Relaxed structures: P42/mnm CrO2(110) on P4/mbm Mo3B2(100)

2 cells of CrO2(110) on 2 of Mo3B2(100), with [001] along [010]; the film is strained by +3.1% and +0.9% in the plane and −2.2% along its normal. The learned potential PET-MAD placed the film on the substrate, for up to three pairs of terminations. DFT then relaxed up to 6 Å on each side of the interface, with the rest of the substrate held and the rest of the film rigid, and the same atoms of each slab alone.

The interface (16 B, 16 Cr, 24 Mo and 32 O atoms), relaxed in r2SCAN+rVV10:
88
Lattice="0 6.0104 0 -6.2842 0 0 0 0 38.4" pbc="T T F"
Mo -4.713 0.924 7.561
Mo -1.57 0.924 7.561
B -3.142 5.398 7.909
B 0 5.398 7.909
Mo -6.282 3.009 8.317
Mo -3.139 3.009 8.317
B -3.142 0.691 9.138
B 0.001 0.691 9.138
Mo -4.713 4.936 9.493
Mo -1.571 4.936 9.493
Mo -4.714 1.992 10.316
Mo -1.572 1.992 10.316
B -3.143 3.67 10.723
B -0.001 3.67 10.723
Mo -3.142 6.007 11.432
Mo 0 6.007 11.432
B -3.142 2.329 12.059
B 0 2.329 12.059
Mo -4.713 4.043 12.443
Mo -1.571 4.043 12.443
Mo -4.712 1.056 13.329
Mo -1.572 1.056 13.329
B -3.142 5.318 13.735
B 0 5.319 13.745
Mo -3.142 2.993 14.407
Mo 0 2.995 14.381
B -3.142 0.663 15.048
B 0 0.646 15.09
Mo -4.716 4.995 15.458
Mo -1.568 4.995 15.458
Mo -4.715 1.925 16.32
Mo -1.569 1.924 16.32
B 0 3.684 16.679
B -3.142 3.629 16.754
Mo -3.142 5.937 17.383
Mo 0.001 5.976 17.523
B 0 2.332 17.924
B -3.142 2.142 17.984
Mo -4.814 3.969 18.377
Mo -1.47 3.967 18.377
O -3.141 2.365 19.337
O -3.142 5.152 19.277
O -5.055 3.799 20.418
O -1.229 3.799 20.419
O -5.055 0.751 20.46
O -1.229 0.751 20.461
Cr 0 2.226 20.64
Cr -3.142 0.746 20.687
Cr 0 5.35 20.721
Cr -3.142 3.771 20.832
O -3.142 2.23 21.867
O -3.142 5.293 21.876
O 0 2.263 22.493
O 0.001 5.251 22.522
O -4.374 3.766 23.739
O -1.91 3.766 23.738
O -4.378 0.762 23.759
O -1.906 0.762 23.759
Cr 0 0.762 23.759
Cr -3.142 2.255 23.779
Cr 0 3.754 23.752
Cr -3.142 5.273 23.784
O 0 2.255 24.97
O 0 5.26 24.97
O -3.142 2.255 25.611
O -3.142 5.26 25.611
O -5.044 0.752 26.814
Cr -3.142 0.752 26.814
O -1.24 0.752 26.814
Cr 0 2.255 26.814
O -5.044 3.758 26.814
Cr -3.142 3.758 26.814
O -1.24 3.758 26.814
Cr 0 5.26 26.814
O -3.142 2.255 28.017
O -3.142 5.26 28.017
O 0 2.255 28.659
O 0 5.26 28.659
O -4.382 0.752 29.862
O -1.901 0.752 29.862
Cr 0 0.752 29.862
Cr -3.142 2.255 29.862
O -4.382 3.758 29.862
O -1.901 3.758 29.862
Cr 0 3.758 29.862
Cr -3.142 5.26 29.862
O 0 2.255 31.065
O 0 5.26 31.065

The strained slab of P42/mnm CrO2(110) alone (16 Cr and 32 O atoms), relaxed in r2SCAN+rVV10:
48
Lattice="0 6.0104 0 -6.2842 0 0 0 0 25.6" pbc="T T F"
O -3.141 2.204 7.025
O -3.142 5.21 7.025
Cr -3.142 0.638 8.035
Cr -3.142 3.643 8.035
O -5.091 0.689 8.083
O -1.192 0.69 8.084
O -5.091 3.695 8.084
O -1.192 3.695 8.084
Cr -6.283 2.195 8.313
Cr 0 5.201 8.313
O -3.141 2.177 9.372
O -3.142 5.182 9.372
O -6.284 2.19 10.067
O 0 5.196 10.067
Cr -3.141 2.196 11.218
Cr -3.142 5.201 11.218
Cr -6.284 0.687 11.302
O -4.376 0.688 11.254
O -1.907 0.688 11.254
Cr -6.284 3.692 11.302
O -4.376 3.694 11.254
O -1.907 3.694 11.254
O -6.284 2.188 12.479
O -6.284 5.193 12.479
O -3.142 2.188 13.121
O -3.142 5.193 13.121
O -5.043 0.685 14.324
Cr -3.142 0.685 14.324
O -1.24 0.685 14.324
Cr -6.284 2.188 14.324
O -5.043 3.691 14.324
Cr -3.142 3.691 14.324
O -1.24 3.691 14.324
Cr -6.284 5.193 14.324
O -3.142 2.188 15.527
O -3.142 5.193 15.527
O -6.284 2.188 16.168
O -6.284 5.193 16.168
Cr -6.284 0.685 17.371
O -4.382 0.685 17.371
O -1.901 0.685 17.371
Cr -3.142 2.188 17.371
Cr -6.284 3.691 17.371
O -4.382 3.691 17.371
O -1.901 3.691 17.371
Cr -3.142 5.193 17.371
O -6.284 2.188 18.575
O -6.284 5.193 18.575

The interface (16 B, 16 Cr, 24 Mo and 32 O atoms), relaxed in r2SCAN+rVV10:
88
Lattice="0 6.0104 0 -6.2842 0 0 0 0 38.4" pbc="T T F"
B -6.282 2.411 7.35
B -3.14 2.411 7.35
Mo -4.715 3.976 7.657
Mo -1.573 3.976 7.657
Mo -4.713 1.036 8.35
Mo -1.571 1.036 8.35
B -6.283 5.343 8.764
B -3.141 5.343 8.764
Mo -3.144 3.031 9.503
Mo -0.002 3.031 9.503
B -3.142 0.703 10.065
B 0 0.703 10.065
Mo -4.712 5.011 10.537
Mo -1.569 5.011 10.537
Mo -4.713 1.947 11.446
Mo -1.571 1.947 11.446
B -3.142 3.688 11.794
B 0 3.688 11.794
Mo -3.142 0 12.469
Mo 0 0 12.469
B -6.282 2.326 13.152
B -3.144 2.326 13.152
Mo -4.713 4.045 13.495
Mo -1.571 4.042 13.505
Mo -4.713 1.045 14.434
Mo -1.571 1.039 14.444
B -3.133 5.351 14.785
B -0.009 5.351 14.785
Mo -3.141 3.01 15.482
Mo -0.001 3.01 15.482
B -6.283 0.704 16.246
B -3.143 0.704 16.246
Mo -4.713 4.978 16.442
Mo -1.571 5.032 16.529
Mo -4.713 1.931 17.393
Mo -1.571 2.039 17.384
B -6.28 3.778 17.637
B -3.146 3.778 17.637
Mo -3.096 5.824 18.615
Mo -0.045 5.824 18.615
O -4.713 1.289 19.351
O -4.713 4.739 19.596
O -2.795 2.978 20.648
O -0.347 2.978 20.648
O -2.797 5.967 20.648
O -0.345 5.967 20.648
Cr -4.713 3.025 20.813
Cr -1.571 1.513 20.863
Cr -1.571 4.4 20.897
Cr -4.713 6.002 21.032
O -4.713 1.567 22.033
O -4.713 4.457 22.058
O -1.571 1.488 22.694
O -1.571 4.505 22.698
O -5.944 0 23.905
O -3.482 0 23.905
Cr -1.571 0 23.933
Cr -4.713 1.518 23.94
O -5.952 3.005 23.942
O -3.474 3.005 23.942
Cr -1.571 2.997 23.946
Cr -4.713 4.502 23.956
O -1.571 1.499 25.147
O -1.571 4.504 25.147
O -4.713 1.499 25.789
O -4.713 4.504 25.789
Cr -1.571 1.499 26.992
Cr -4.713 3.002 26.992
O -2.811 3.002 26.992
O -0.331 3.002 26.992
Cr -1.571 4.504 26.992
Cr -4.713 6.007 26.992
O -2.811 6.007 26.992
O -0.331 6.007 26.992
O -4.713 1.499 28.195
O -4.713 4.504 28.195
O -1.571 1.499 28.836
O -1.571 4.504 28.836
Cr -4.713 1.499 30.039
O -5.953 3.002 30.039
O -3.473 3.002 30.039
Cr -1.571 3.002 30.039
Cr -4.713 4.504 30.039
O -5.953 6.007 30.039
O -3.473 6.007 30.039
Cr -1.571 6.007 30.039
O -1.571 1.499 31.242
O -1.571 4.504 31.242

The interface (16 B, 16 Cr, 24 Mo and 32 O atoms), relaxed in r2SCAN+rVV10:
88
Lattice="0 6.0104 0 -6.2842 0 0 0 0 38.4" pbc="T T F"
Mo -3.146 0.13 7.368
Mo -0.004 0.13 7.368
B -3.146 2.267 8.062
B -0.004 2.267 8.062
Mo -4.711 4.006 8.389
Mo -1.569 4.006 8.389
Mo -4.714 0.981 9.218
Mo -1.572 0.981 9.218
B -3.144 5.27 9.562
B -0.001 5.27 9.562
Mo -3.144 2.999 10.29
Mo -0.002 2.999 10.29
B -3.142 0.673 10.984
B 0 0.673 10.984
Mo -4.714 4.98 11.324
Mo -1.571 4.98 11.324
Mo -4.713 1.969 12.252
Mo -1.571 1.969 12.252
B -3.142 3.682 12.608
B 0 3.682 12.608
Mo -3.142 0 13.285
Mo 0 0 13.285
B 0 2.334 13.94
B -3.142 2.328 13.983
Mo -4.701 4.058 14.328
Mo -1.583 4.058 14.328
Mo -4.709 1.058 15.237
Mo -1.575 1.058 15.237
B -3.142 5.327 15.647
B 0 5.353 15.635
Mo 0 2.986 16.227
Mo -3.142 2.982 16.362
B -3.142 0.688 16.916
B 0 0.762 17.087
Mo -4.779 5.043 17.296
Mo -1.504 5.043 17.296
B -6.284 3.623 18.281
Mo -4.806 1.907 18.364
Mo -1.476 1.908 18.365
B -3.14 3.766 18.364
O -3.142 1.214 19.453
O -3.143 4.142 19.612
O -5.037 2.497 20.433
O -1.247 2.497 20.433
O -5.062 5.641 20.511
O -1.222 5.641 20.51
Cr 0 4.097 20.639
Cr -3.142 5.664 20.836
Cr 0 1.008 20.858
Cr -3.142 2.614 20.918
O -3.142 1.11 22
O -3.142 4.149 22.002
O 0 1.129 22.622
O 0 4.101 22.565
Cr 0 2.639 23.848
Cr -3.142 1.124 23.894
O -4.376 2.625 23.855
O -1.909 2.625 23.855
Cr -3.143 4.136 23.883
O -4.38 5.628 23.858
O -1.905 5.628 23.858
Cr 0 5.604 23.856
O 0 1.119 25.075
O 0 4.124 25.075
O -3.142 1.119 25.716
O -3.142 4.124 25.716
Cr 0 1.119 26.919
O -5.044 2.621 26.919
Cr -3.142 2.621 26.919
O -1.24 2.621 26.919
Cr 0 4.124 26.919
O -5.044 5.626 26.919
Cr -3.142 5.626 26.919
O -1.24 5.626 26.919
O -3.142 1.119 28.122
O -3.142 4.124 28.122
O 0 1.119 28.764
O 0 4.124 28.764
Cr -3.142 1.119 29.967
O -4.383 2.621 29.967
O -1.902 2.621 29.967
Cr 0 2.621 29.967
Cr -3.142 4.124 29.967
O -4.383 5.626 29.967
O -1.902 5.626 29.967
Cr 0 5.626 29.967
O 0 1.119 31.17
O 0 4.124 31.17
